Orthorhombic V4Nb2MoWSe16 from first principles

V4Nb2MoWSe16 was derived from V2NbMoTe8 (Pmm2; itself a constructed crystal) by replacing 50% of the Mo by W in an ordered pattern, then replacing Te by Se.

The DFT code relaxed the cell in rVV10, with the DFT code's soft PAW datasets, plane waves to 420 eV, Gaussian smearing of 0.1 eV. A copy was also relaxed with r2SCAN+rVV10.

Computing times, on virtual CPUs of a shared AMD EPYC server
Method | k-points | One run
rVV10 | 5×5×2 | 2.9 min on 6 CPUs
r2SCAN+rVV10 | 5×5×2 | 2 min on 8 CPUs
HSE06 | 5×5×2 | 5.3 min on 16 CPUs
PBEsol+DMFT (w2dynamics) | 6×6×4 | not given
One run is the wall time to compute the 24-atom cell from scratch, at fixed geometry with those k-points, plus any analysis of its bands, orbitals and charges, which differs between methods. DMFT's k-points and times are for primitive cells, which can have fewer atoms, and one run covers its bands and all the iterations of its loop.

Bulk V4Nb2MoWSe16 was computed with parallel spins. At its relaxed geometry under rVV10, one antiparallel start ends about 70 meV per magnetic atom higher, and no other order was tried. The geometry comes from the rVV10 functional, which tends to make lattice constants too large, by up to about 3%.

Property | rVV10 | r2SCAN+rVV10
Formation energy (eV/atom) | −0.647 | −0.839
Spin moment per atom (μB) | 0.16 | 0.17
Volume per atom (Å³) | 21.62 | 21.02

It has no band gap in rVV10. It has none in HSE06 either. Dynamical mean-field theory (PBEsol+DMFT in w2dynamics; U = 3.2 eV and J = 0.53 eV on Mo d; U = 3 eV and J = 0.48 eV on Nb d; U = 4.9 eV and J = 0.64 eV on V d; a static U of 3 eV on Se p) describes the paramagnet at 600 K. Such results depend on U and J, and some true Mott insulators stay metals. The paramagnet is a metal whose quasiparticles are damped, so its mass enhancement is rough. It has a mass enhancement of 1.6 and unscreened d moments of up to 0.7 μB.

data_V4Nb2MoWSe16
_symmetry_space_group_name_H-M 'Amm2'
_symmetry_Int_Tables_number 38
_cell_length_a 12.896
_cell_length_b 6.813
_cell_length_c 11.81
_cell_angle_alpha 90
_cell_angle_beta 90
_cell_angle_gamma 90
loop_
_atom_site_label
_atom_site_fract_x
_atom_site_fract_y
_atom_site_fract_z
V1 0.5 0.2499 0.4187
V2 0.5 0 0.6687
V3 0.5 0 0.1688
Nb1 0 0.2414 0.249
W1 0 0 0.5016
Mo1 0 0 0.0077
Se1 0.1296 0.2516 0.4208
Se2 0.376 0.2501 0.2521
Se3 0.1309 0 0.6668
Se4 0.1367 0 0.1674
Se5 0.376 0 0.502
Se6 0.3761 0 0.002

Nb has 6 Se at 2.60 to 2.63 Å; V has 6 Se at 2.53 to 2.54 Å; Mo has 6 Se at 2.58 to 2.59 Å.